Relaxed structures: amorphous SiO2/HfO2 with an oxide layer of 75% Ti and 25% Nd

Each slab has the added oxide between SiO2 below and HfO2 above. Learned potentials melted, quenched and relaxed it. DFT then relaxed only its middle, for up to 12 steps.

A slab (Hf24Nd2O111Si24Ti6), relaxed in r2SCAN:
167
Lattice="10.5 0 0 0 10.5 0 0 0 29" pbc="T T F"
O 3.696 0.195 5.232
O 1.957 2.213 5.269
O 0.95 10.071 5.319
O 6.264 9.827 5.432
O 7.103 7.134 5.605
O 8.821 9.131 5.615
Si 2.177 0.62 5.692
O 6.562 4.452 5.7
O 9.173 5.46 5.696
O 1.336 4.87 5.786
O 0.394 7.495 5.947
O 3.919 3.954 6.044
Si 5.102 0.3 6.088
Si 2.313 3.588 6.136
Si 7.601 5.665 6.142
Si 7.304 8.705 6.06
Si 10.387 9.056 6.103
O 5.554 1.892 6.208
Si 0.138 5.901 6.296
Si 5.445 3.518 6.502
O 2.238 0.575 7.3
O 10.259 9.547 7.645
O 4.855 10.169 7.572
O 2.057 3.175 7.683
O 6.982 8.707 7.673
O 7.612 5.646 7.764
O 0.058 5.784 7.911
O 5.776 3.847 8.092
Si 1.889 1.726 8.368
Si 5.565 8.991 8.438
O 4.657 7.613 8.477
O 2.121 7.008 8.747
O 0.335 1.472 8.764
Si 6.919 4.729 8.896
Si 10.296 10.442 8.974
Si 0.914 6.022 9.202
O 3.004 1.535 9.483
Si 3.556 7.016 9.491
O 8.086 3.857 9.678
O 8.876 0.09 9.756
O 1.422 4.566 9.758
O 3.756 5.49 10
O 5.7 9.515 9.954
O 0.881 9.792 10.043
O 6.358 5.629 10.131
O 0.111 6.665 10.453
Si 2.644 4.65 10.838
O 3.463 7.893 10.832
Si 3.251 1.705 11.054
Si 8.527 3.699 11.247
Si 8.674 0.532 11.326
O 4.723 1.116 11.36
O 3.223 3.271 11.377
Si 5.622 10.253 11.393
O 8.801 2.143 11.528
Si 1.04 10.206 11.617
O 7.163 0.109 11.756
O 1.976 1.031 11.792
O 9.772 4.599 11.797
Si 6.35 5.561 11.768
Si 0.265 5.904 11.893
O 1.859 5.416 12.074
O 10.004 10.449 12.119
O 7.244 4.185 12.183
O 4.856 5.192 12.32
Si 3.408 8.4 12.347
O 6.912 6.838 12.501
O 1.921 9.126 12.492
O 4.763 9.339 12.476
O 0.01 6.986 13.049
O 3.416 7.354 13.579
Ti 4.039 5.511 13.896
O 8.161 9.381 13.954
O 3.379 3.811 14.333
Nd 7.181 7.507 14.645
O 7.36 1.483 14.652
Ti 0.671 7.496 14.715
Nd 7.062 3.65 14.824
O 3.535 0.739 14.915
O 5.452 5.644 14.887
O 8.467 5.494 14.954
Ti 8.387 0.13 15.129
O 10.182 0.869 15.187
O 0.961 5.859 15.298
Ti 3.492 2.473 15.53
Ti 3.565 9.545 15.578
O 9.626 7.681 15.659
O 1.966 8.587 15.684
O 5.148 8.679 15.758
O 5.19 2.922 16.021
O 9.346 3.308 15.996
Si 0.031 2.13 16.068
O 1.553 2.732 16.058
Ti 9.787 5.519 16.149
O 7.945 9.717 16.719
O 3.507 9.802 17.432
O 7.058 4.37 17.58
O 8.86 6.063 17.628
O 6.966 7.466 17.642
O 10.422 1.805 17.716
O 3.512 1.94 17.669
O 0.459 7.087 17.733
Hf 9.033 8.308 17.73
O 0.135 4.362 17.808
O 3.566 4.413 17.766
O 3.597 7.217 17.762
O 0.18 9.586 17.758
O 7.148 1.927 17.866
Hf 5.24 8.389 17.866
Hf 1.877 8.46 18.043
Hf 5.365 3.269 18.054
Hf 1.896 3.341 18.174
Hf 8.747 3.274 18.174
Hf 7.19 5.938 19.122
O 5.457 10.019 19.052
Hf 3.611 0.645 19.214
Hf 0.063 0.443 19.273
Hf 7.179 0.593 19.311
Hf 0.022 5.857 19.282
Hf 3.623 5.864 19.288
O 8.756 9.887 19.294
O 5.427 4.798 19.43
O 1.949 9.982 19.475
O 1.846 4.777 19.593
O 8.913 1.924 19.747
O 1.843 1.987 19.682
O 5.27 1.994 19.709
O 8.77 4.628 19.658
O 5.354 7.296 19.674
O 8.9 7.299 19.703
O 1.918 7.3 19.756
O 0.113 0.859 21.375
O 3.61 0.859 21.374
O 7.114 0.859 21.374
O 0.114 6.108 21.373
O 3.617 6.11 21.374
O 7.119 6.109 21.371
O 0.117 3.387 21.572
O 3.618 3.387 21.574
O 7.12 3.388 21.571
O 0.117 8.637 21.569
O 3.617 8.638 21.568
O 7.116 8.637 21.566
Hf 1.866 2.275 21.86
Hf 5.369 2.277 21.859
Hf 8.867 2.275 21.86
Hf 1.867 7.526 21.856
Hf 5.366 7.525 21.854
Hf 8.867 7.525 21.853
Hf 0.117 4.861 22.96
Hf 3.618 4.861 22.961
Hf 7.12 4.864 22.959
Hf 0.115 10.111 22.959
Hf 3.615 10.113 22.959
Hf 7.115 10.11 22.958
O 1.864 0.907 23.333
O 5.364 0.908 23.33
O 8.865 0.908 23.335
O 1.868 6.156 23.329
O 5.369 6.157 23.328
O 8.867 6.16 23.331
O 1.866 3.715 23.388
O 5.37 3.717 23.385
O 8.868 3.718 23.385
O 1.866 8.966 23.381
O 5.367 8.965 23.382
O 8.864 8.967 23.378

A slab (Hf24Nd2O111Si24Ti6), relaxed in r2SCAN:
167
Lattice="10.5 0 0 0 10.5 0 0 0 29" pbc="T T F"
O 8.274 3.358 5.183
O 6.327 1.685 5.264
O 5.627 4.313 5.498
O 10.084 5.055 5.592
O 4.597 10.316 5.624
O 1.891 0.118 5.723
Si 6.782 3.162 5.755
O 0.167 2.249 5.897
Si 9.652 3.538 6.039
O 1.067 7.062 6.045
O 9.786 10.264 6.024
O 9.02 7.674 6.064
O 7.184 9.766 6.127
Si 5.993 0.391 6.192
O 3.303 5.57 6.34
O 3.271 8.268 6.264
Si 3.222 9.884 6.345
Si 0.534 0.724 6.427
Si 10.114 6.482 6.402
Si 8.67 9.215 6.555
Si 4.653 4.762 6.764
Si 2.508 6.942 6.756
O 6.888 3.154 7.383
O 4.352 3.371 7.6
O 9.363 3.619 7.622
O 5.704 0.952 7.716
O 5.41 5.811 7.73
O 3.261 10.345 7.896
O 9.987 6.098 7.994
O 0.81 0.624 8.056
Si 5.638 2.513 8.189
O 8.748 9.251 8.176
O 2.224 7.022 8.349
Si 9.175 4.836 8.661
O 6.569 7.898 8.674
Si 2.168 0.381 8.946
O 7.698 5.417 8.925
Si 6.348 6.304 8.93
Si 7.666 8.939 9.351
O 2.607 1.806 9.579
Si 2.002 7.889 9.718
O 5.919 2.296 9.794
O 1.966 9.525 9.834
O 6.854 10.228 9.862
O 9.624 4.243 10.104
O 3.131 4.715 10.205
O 0.538 7.43 10.197
O 5.503 6.059 10.288
O 8.543 8.319 10.588
Si 6.18 0.934 10.728
O 3.188 7.362 10.684
Ti 2.283 3.168 10.823
Si 3.982 5.957 10.835
Si 9.849 7.634 11.251
O 4.786 0.525 11.435
Si 9.869 4.63 11.678
O 1.531 1.595 11.82
O 0.93 4.113 11.823
O 9.468 6.181 11.821
O 7.29 1.182 11.928
O 3.625 3.011 12.135
O 4.129 5.724 12.447
O 10.465 8.379 12.546
Hf 3.182 0.844 12.597
O 2.278 9.619 12.736
O 9.168 3.964 12.99
Si 7.369 0.517 13.417
Ti 3.755 4.318 13.447
O 7.158 9.395 13.387
Si 1.181 8.777 13.52
Nd 0.223 2.331 13.626
O 8.83 0.847 14.139
O 2.556 1.877 14.248
O 2.177 7.62 14.249
O 6.108 1.143 14.258
O 5.248 4.08 14.413
O 2.253 4.889 14.391
O 7.531 6.944 14.62
Si 7.009 8.448 14.735
O 0.458 9.45 14.773
O 5.389 8.477 15.135
Si 2.073 6.247 15.231
O 3.21 10.239 15.2
Nd 8.568 5.065 15.326
Hf 5.716 2.57 15.522
O 10.432 3.646 15.602
Ti 3.666 8.54 15.56
Si 2.564 1.131 15.826
O 0.868 1.298 15.898
O 7.866 9.294 15.851
Hf 9.573 10.266 15.883
O 7.56 2.95 16.023
O 0.656 6.403 15.99
O 3.467 6.571 16.038
O 3.846 2.161 16.236
Ti 0.243 2.76 17.091
O 9.374 1.138 17.435
O 8.778 6.583 17.356
O 3.076 8.701 17.354
O 10.085 9.068 17.505
O 2.566 0.682 17.555
O 5.912 0.762 17.732
O 1.828 3.489 17.7
O 5.707 3.195 17.755
O 5.856 5.876 17.814
O 9.159 3.639 17.856
Hf 0.237 7.137 17.885
Hf 7.611 2.034 18.031
O 5.85 8.292 17.969
Hf 4.155 1.779 18.249
Hf 4.083 6.994 18.156
O 2.101 6.362 18.267
Ti 7.316 6.98 18.382
Hf 2.409 9.739 19.185
O 7.778 0.372 19.341
Hf 5.766 4.474 19.327
Hf 2.038 4.625 19.341
O 0.051 5.677 19.318
Hf 6.017 9.776 19.266
Hf 9.655 9.968 19.335
O 0.784 0.42 19.548
Ti 9.313 4.38 19.539
O 4.005 5.48 19.517
O 4.154 0.25 19.569
O 7.587 5.574 19.586
O 0.588 8.33 19.66
O 7.646 8.307 19.715
O 3.956 3.06 19.762
O 7.493 3.059 19.768
O 0.372 3.272 19.843
O 3.9 8.231 19.779
O 2.276 4.227 21.425
O 5.777 4.231 21.427
O 9.268 4.232 21.427
O 2.276 9.476 21.421
O 5.777 9.48 21.422
O 9.267 9.48 21.422
O 2.279 1.701 21.616
O 5.781 1.703 21.622
O 9.279 1.704 21.62
O 2.278 6.95 21.618
O 5.779 6.952 21.622
O 9.277 6.953 21.62
Hf 0.529 2.816 21.908
Hf 4.029 2.816 21.907
Hf 7.528 2.821 21.911
Hf 0.529 8.064 21.904
Hf 4.03 8.065 21.905
Hf 7.528 8.07 21.908
Hf 2.279 0.229 23.003
Hf 5.78 0.23 23.007
Hf 9.278 0.231 23.006
Hf 2.279 5.479 23.008
Hf 5.779 5.481 23.012
Hf 9.277 5.482 23.011
O 0.53 1.376 23.433
O 4.028 1.375 23.434
O 7.53 1.378 23.434
O 0.527 4.186 23.379
O 4.029 4.185 23.381
O 7.526 4.187 23.389
O 0.529 6.628 23.434
O 4.028 6.628 23.435
O 7.53 6.629 23.436
O 0.526 9.435 23.373
O 4.028 9.434 23.376
O 7.527 9.436 23.384

A slab (Hf24Nd2O111Si24Ti6), relaxed in r2SCAN:
167
Lattice="10.5 0 0 0 10.5 0 0 0 30" pbc="T T F"
O 10.432 10.447 5.419
O 2.629 0.649 5.52
O 0.204 5.222 5.517
O 7.85 9.579 5.542
O 2.8 4.302 5.636
O 0.784 2.546 5.697
O 5.471 4.987 5.748
O 8.093 5.905 5.708
O 6.049 7.687 5.901
O 9.876 7.841 5.87
O 5.212 10.276 5.916
Si 1.084 0.961 6
Si 1.238 4.073 6.098
Si 9.383 9.387 6.112
O 4.524 2.376 6.232
Si 6.55 6.152 6.215
Si 9.622 6.257 6.217
Si 4.257 4.004 6.331
Si 6.425 9.243 6.3
Si 4.026 0.804 6.388
O 1.032 0.646 7.588
O 1.184 4.244 7.71
O 9.28 9.691 7.717
O 6.723 6.075 7.809
O 9.85 6.064 7.836
O 3.598 0.367 7.921
O 4.113 4.438 7.889
O 6.734 9.429 7.902
Si 2.177 0.593 8.71
Si 0.467 5.274 8.73
Si 8.024 10.09 8.665
O 7.815 1.216 8.756
O 5.628 2.714 9.035
O 1.651 6.195 9.241
Si 4.752 4.039 9.302
Si 6.292 6.488 9.323
O 2.19 2.031 9.513
O 5.161 7.65 9.508
Si 6.877 2.018 9.819
O 5.72 5.13 9.937
O 10.381 4.435 9.987
O 8.213 9.312 10.048
O 1.87 10.142 10.005
O 0.148 8.012 10.143
O 7.508 6.84 10.332
O 3.64 3.879 10.428
Si 1.394 7.068 10.569
O 6.258 0.811 10.674
O 2.777 7.806 10.701
O 7.706 3.062 10.763
Si 2.808 2.58 10.9
Si 4.347 7.965 10.89
Si 9.481 8.829 10.909
O 4.575 9.483 11.416
O 10.086 10.241 11.389
Si 0.452 4.476 11.501
Si 1.213 10.261 11.53
O 3.931 1.611 11.569
Si 5.084 0.481 11.711
O 0.921 6.014 11.764
O 1.753 3.518 11.868
Si 7.772 6.822 11.933
O 4.722 6.852 11.993
O 9.074 7.799 12.102
O 1.539 1.167 12.228
Si 8.154 3.666 12.217
O 7.859 5.269 12.347
O 9.818 3.688 12.378
O 1.491 9.026 12.555
O 6.805 7.678 12.943
O 5.782 0.553 13.16
O 7.52 2.765 13.386
Hf 1.316 2.449 13.83
Ti 4.932 6.863 13.807
O 3.192 6.665 14.217
O 5.92 5.439 14.405
Ti 1.299 8.639 14.384
Ti 6.613 1.48 14.5
Ti 7.142 8.742 14.468
O 2.941 2.072 14.71
O 0.911 4.216 14.755
O 7.738 0.039 14.903
O 5.419 8.341 14.967
O 10.457 1.918 15.148
O 10.35 9.498 15.127
O 2.6 9.357 15.217
O 0.621 7.079 15.264
O 8.146 7.696 15.363
O 5.165 0.922 15.57
Si 6.728 4.678 15.58
O 8.366 4.683 15.599
Hf 2.109 5.698 15.634
O 6.157 3.124 15.7
O 3.495 4.168 16.08
Ti 4.047 2.3 16.181
Hf 9.539 0.421 16.254
Hf 9.945 3.675 16.273
O 8.395 2.159 16.559
Hf 9.722 7.689 16.723
Nd 4.221 9.534 16.757
O 6.253 5.351 17.004
O 3.182 6.61 17.073
O 0.713 5.135 17.186
O 3.243 1.245 17.44
O 8.68 9.432 17.435
O 0.226 0.815 17.764
Hf 4.211 5.07 17.792
O 0.742 8.418 17.77
O 6.044 0.633 17.919
Hf 7.022 2.463 18.012
O 6.157 8.492 17.981
O 5 3.063 18.115
O 8.921 6.489 18.063
O 10.002 3.328 18.382
Ti 7.212 9.962 18.555
Hf 7.23 5.835 18.835
O 2.768 4.258 18.945
O 3.495 8.914 19.035
O 5.101 6.175 19.138
O 8.205 1.166 19.156
O 7.423 3.965 19.221
Hf 0.849 4.716 19.195
Hf 10.194 1.478 19.498
Hf 1.59 8.492 19.451
Nd 3.465 2.081 19.56
Hf 5.229 8.051 19.75
O 1.151 6.597 20.018
O 1.2 2.808 20.149
O 6.418 9.766 20.218
O 0.918 10.253 20.172
O 6.971 6.966 20.456
O 10.246 4.832 21.738
O 4.783 8.409 21.669
O 10.079 1.333 21.799
O 4.827 5.191 21.841
O 10.205 8.332 21.922
O 2.138 8.385 21.928
O 4.95 1.419 21.985
O 2.216 4.923 21.987
O 2.155 1.267 22.073
Hf 1.315 3.131 22.215
Hf 1.109 6.585 22.233
Hf 6.142 10.08 22.221
O 7.41 4.624 22.277
Hf 1.027 10.082 22.297
Hf 6.351 6.45 22.404
O 7.386 8.476 22.448
O 7.461 0.991 22.873
Hf 3.625 8.358 23.342
Hf 6.263 2.929 23.363
Hf 8.989 4.809 23.461
Hf 3.745 5.059 23.496
Hf 9.047 8.151 23.498
Hf 3.677 1.172 23.594
Hf 9.222 1.472 23.594
O 2.902 3.136 23.665
O 10.486 3.135 23.74
O 10.295 6.561 23.802
O 2.482 6.676 23.831
O 4.974 6.888 23.778
O 4.921 9.895 23.79
O 7.855 6.501 23.921
O 2.371 10.018 23.904
O 9.894 10.046 23.947
O 8.073 3.081 24.302
O 5.434 4.414 24.282
O 5.203 1.862 24.602

A slab (Hf24Nd2O111Si24Ti6), relaxed in r2SCAN:
167
Lattice="10.5 0 0 0 10.5 0 0 0 29" pbc="T T F"
O 8.019 7.15 5.133
O 6.321 9.27 5.239
O 5.318 6.712 5.385
O 4.869 4.063 5.526
O 8.17 0.663 5.589
Si 6.573 7.713 5.711
O 5.598 1.404 5.761
O 0.346 6.641 5.781
O 3.066 2.214 5.939
Si 6.651 0.181 6.026
O 2.818 5.676 6.032
Si 4.449 5.534 6.126
O 0.367 1.914 6.177
Si 9.285 6.987 6.172
Si 4.62 2.615 6.258
O 8.524 3.012 6.358
Si 9.27 1.555 6.454
O 1.88 10.378 6.504
Si 1.857 1.486 6.736
Si 1.638 6.504 6.782
O 9.398 8.479 6.824
O 8.886 5.684 7.054
O 2.342 7.92 7.102
O 6.735 7.722 7.331
Si 8.494 4.187 7.471
O 6.513 10.289 7.624
O 4.791 5.529 7.721
Si 1.972 9.331 7.737
O 9.37 0.597 7.777
O 4.869 2.918 7.86
Si 9.541 9.507 8.08
O 7.057 4.287 8.171
O 1.124 5.967 8.249
O 2.27 1.735 8.324
Si 6.81 8.898 8.441
O 9.59 3.572 8.499
Si 5.484 4.293 8.516
O 0.569 9.319 8.574
O 3.149 9.835 8.729
O 8.326 9.069 9.063
Si 2.575 0.66 9.56
O 5.832 8.424 9.59
Si 1.122 6.243 9.85
Si 9.556 3.994 10.123
O 5.519 4.428 10.138
O 0.401 7.639 10.24
O 0.276 5.004 10.37
O 3.606 1.392 10.553
O 8.182 4.757 10.572
O 2.572 6.286 10.605
O 1.46 10.458 10.567
Si 0.784 9.018 11.071
O 9.869 2.792 11.207
Si 6.749 4.279 11.244
Si 5.703 8.667 11.168
O 5.425 10.236 11.331
O 7.073 2.673 11.431
O 4.489 7.778 11.681
O 9.851 9.481 11.673
Si 4.316 0.757 11.869
Si 3.016 7.188 11.895
O 7.075 8.362 11.961
O 1.898 8.364 12.077
Si 0.008 3.047 12.683
O 6.408 4.919 12.683
O 5.103 1.819 12.779
Si 6.734 1.889 12.788
O 1.405 2.279 12.846
Ti 8.49 9.081 12.798
O 3.3 0.018 12.862
O 0.132 4.646 12.924
O 7.646 0.535 13.013
O 3.09 6.416 13.312
O 9.183 7.441 13.414
Ti 1.882 0.734 13.715
O 9.606 2.562 14.009
Ti 9.988 5.952 13.974
O 0.625 10.009 13.988
O 7.056 2.598 14.205
O 8.241 9.426 14.696
Ti 8.095 0.935 14.997
Nd 6.328 4.68 14.97
O 8.844 4.898 15.033
Ti 2.53 6.835 15.022
O 0.815 6.239 15.094
Si 9.457 3.421 15.433
O 2.228 0.86 15.492
O 2.353 8.416 15.865
O 9.689 0.617 16.047
Hf 0.798 9.753 15.972
O 6.784 0.629 16.061
O 3.486 5.969 16.228
O 6.987 6.988 16.201
Ti 8.205 8.313 16.154
O 0.273 3.255 16.312
O 8.293 2.786 16.392
O 5.348 3.172 16.601
O 10.037 8.114 16.629
Nd 3.274 2.098 17.242
Hf 6.626 1.962 17.623
O 1.028 0.17 17.79
Hf 10.182 1.881 17.794
O 7.734 8.985 17.75
O 4.997 0.858 18.111
O 1.435 5.63 18.09
O 5.155 5.819 18.128
Hf 3.286 6.805 18.128
O 8.506 6.247 18.297
O 8.381 1.086 18.362
O 4.662 8.331 18.409
Hf 10.451 7.072 18.453
Hf 6.584 7.284 18.455
O 1.458 2.499 18.592
O 1.794 8.124 18.734
O 6.8 3.532 19.105
O 9.847 3.51 19.1
O 3.482 3.538 19.191
Hf 1.461 4.258 19.535
Hf 5.066 4.551 19.649
Hf 8.433 4.739 19.648
O 9.95 8.654 19.558
Hf 1.264 9.88 19.632
Hf 5.033 9.978 19.608
Hf 8.338 10.004 19.608
O 6.712 8.66 19.931
O 3.136 0.173 20.042
O 3.276 5.928 20.034
O 10.194 0.631 20.113
O 6.632 0.676 20.148
O 10.28 5.821 20.134
O 6.691 5.95 20.148
O 1.434 9.932 21.746
O 4.944 9.933 21.747
O 8.438 9.935 21.746
O 1.438 4.681 21.751
O 4.934 4.683 21.753
O 8.443 4.685 21.753
O 1.442 1.96 21.934
O 4.937 1.961 21.939
O 8.44 1.96 21.939
O 1.439 7.207 21.944
O 4.939 7.209 21.941
O 8.437 7.209 21.942
Hf 3.188 0.843 22.225
Hf 6.688 0.844 22.227
Hf 10.19 0.841 22.226
Hf 3.188 6.09 22.236
Hf 6.687 6.093 22.233
Hf 10.188 6.09 22.236
Hf 1.441 3.425 23.332
Hf 4.938 3.426 23.334
Hf 8.441 3.426 23.332
Hf 1.438 8.676 23.33
Hf 4.939 8.678 23.33
Hf 8.438 8.68 23.331
O 3.184 4.716 23.71
O 6.689 4.719 23.704
O 10.193 4.719 23.71
O 3.186 9.967 23.693
O 6.691 9.972 23.702
O 10.188 9.97 23.701
O 3.188 2.273 23.759
O 6.688 2.279 23.755
O 10.192 2.276 23.753
O 3.191 7.527 23.762
O 6.687 7.53 23.759
O 10.187 7.529 23.759

A slab (Hf24Nd2O111Si24Ti6), relaxed in r2SCAN:
167
Lattice="10.5 0 0 0 10.5 0 0 0 29" pbc="T T F"
O 5.676 0.878 5.035
O 5.989 3.707 5.168
O 4.788 8.552 5.251
O 7.83 5.786 5.443
O 5.156 6.067 5.798
Si 5.959 2.256 5.918
Si 6.423 5.077 5.944
O -0.001 6.681 5.89
O 2.629 6.923 5.93
Si 5.198 10.013 5.854
Si 4.192 7.309 6.157
O 2.158 2.069 6.312
O 1.403 4.589 6.307
Si 8.938 6.659 6.298
O 8.448 8.192 6.291
O 8.978 0.225 6.526
O 7.445 2.252 6.541
O 3.774 10.405 6.524
Si 1.363 6.176 6.63
O 10.113 2.678 6.833
O 6.44 9.789 6.876
O 4.737 2.256 7.018
Si 1.163 3.161 6.994
Si 3.377 1.341 7.108
Si 8.837 1.728 7.138
Si 8.029 9.513 7.084
O 6.666 4.734 7.538
O 8.926 6.031 7.808
O 4.245 7.67 7.755
O 1.363 6.406 8.258
O 6.693 7.176 8.379
O 1.645 3.34 8.549
Si 7.486 5.762 8.492
O 2.813 1.052 8.605
O 8.643 1.626 8.746
O 8.263 9.516 8.694
Si 5.213 7.354 8.995
Si 1.313 4.936 9.176
Si 8.686 0.284 9.617
O 4.734 5.788 9.582
O 10.328 4.682 9.676
O 10.23 0.087 10.003
O 7.82 5.299 10
Si 3.361 1.492 10.116
O 4.927 8.486 10.083
O 3.765 3.131 10.355
O 2.298 5.188 10.449
O 4.82 0.844 10.531
Si 3.887 4.792 10.585
O 7.597 0.616 10.782
Si 9.256 5.144 10.781
O 2.166 0.77 11.008
Si 0.706 0.01 11.286
O 9.849 6.502 11.429
Si 6.125 0.578 11.475
O 6.184 7.006 11.674
Si 5.173 8.315 11.696
O 0.622 8.937 11.722
O 9.12 3.897 11.808
O 4.311 5.189 12.149
O 6.019 9.625 12.151
O 10.432 0.93 12.38
Si 10.458 7.622 12.484
O 3.947 8.063 12.649
O 6.216 1.72 12.663
O 6.671 4.5 12.719
Si 5.78 5.838 12.735
Ti 7.771 3.1 12.773
O 9.088 8.024 13.324
O 1.152 7.006 13.365
Nd 1.897 4.682 13.771
Si 0.59 1.035 13.862
O 1.768 0 13.998
O 3.65 2.994 14.09
O 6.172 6.6 14.131
Ti 4.836 1.73 14.226
O 0.803 2.625 14.177
O 8.396 2.948 14.344
Ti 7.694 7.709 14.472
Nd 2.819 8.588 14.566
O 4.441 10.434 14.576
O 10.287 5.037 14.925
O 9.923 0.709 14.991
O 7.162 9.264 15.189
O 2.753 6.041 15.43
Hf 9.922 2.956 15.746
O 5.751 1.692 15.762
O 8.549 6.951 15.859
Hf 5.741 10.18 16.144
Si 9.595 5.772 16.201
O 1.182 9.121 16.527
Ti 0.039 0.027 16.636
O 4.455 8.624 16.616
O 1.231 3.969 16.712
O 8.806 4.486 16.834
O 8.807 1.868 17.05
Ti 2.062 5.628 16.969
O 0.842 1.53 17.105
O 0.26 6.412 17.236
O 2.741 7.03 18.162
O 5.982 9.746 18.213
O 3.072 4.503 18.332
O 9.99 9.715 18.281
Hf 8.059 3.094 18.396
O 6.361 4.43 18.436
O 3.185 1.898 18.465
O 6.327 1.876 18.457
Ti 4.492 8.528 18.486
Hf 1.425 2.997 18.566
Hf 1.141 8.385 18.558
O 2.881 9.527 18.584
Hf 4.785 3.046 18.941
O 10.021 3.733 18.898
O 8.336 6.6 19.458
O 4.911 6.938 19.499
O 8.346 1.593 19.832
Hf 6.48 0.376 19.907
O 1.077 1.463 19.906
Hf 6.608 5.742 19.911
Hf 2.946 5.777 19.936
O 0.983 6.767 19.887
Hf 9.817 0.282 20.01
Hf 2.975 0.488 19.986
Hf 9.885 5.45 19.95
O 4.744 1.623 20.385
O 1.471 4.298 20.358
O 4.63 4.447 20.437
O 1.112 9.453 20.386
O 4.678 9.568 20.359
O 8.085 4.289 20.45
O 8.12 9.64 20.457
O 2.932 0.228 22.056
O 6.432 0.232 22.056
O 9.925 0.233 22.057
O 2.933 5.478 22.055
O 6.431 5.481 22.055
O 9.924 5.482 22.055
O 2.937 2.952 22.247
O 2.938 8.203 22.248
O 6.437 2.955 22.253
O 9.936 2.957 22.253
O 6.438 8.206 22.253
O 9.935 8.207 22.253
Hf 1.187 4.069 22.539
Hf 4.687 4.07 22.539
Hf 8.185 4.072 22.542
Hf 1.187 9.319 22.54
Hf 4.688 9.319 22.541
Hf 8.185 9.322 22.544
Hf 2.937 1.483 23.639
Hf 6.437 1.484 23.642
Hf 9.936 1.486 23.642
Hf 2.937 6.732 23.638
Hf 6.437 6.733 23.641
Hf 9.936 6.735 23.641
O 1.183 0.19 24.009
O 4.687 0.19 24.012
O 8.182 0.193 24.017
O 1.183 5.44 24.007
O 4.686 5.439 24.011
O 8.182 5.442 24.014
O 1.189 2.631 24.066
O 4.685 2.631 24.066
O 8.188 2.635 24.068
O 1.189 7.88 24.065
O 4.686 7.881 24.067
O 8.188 7.884 24.068
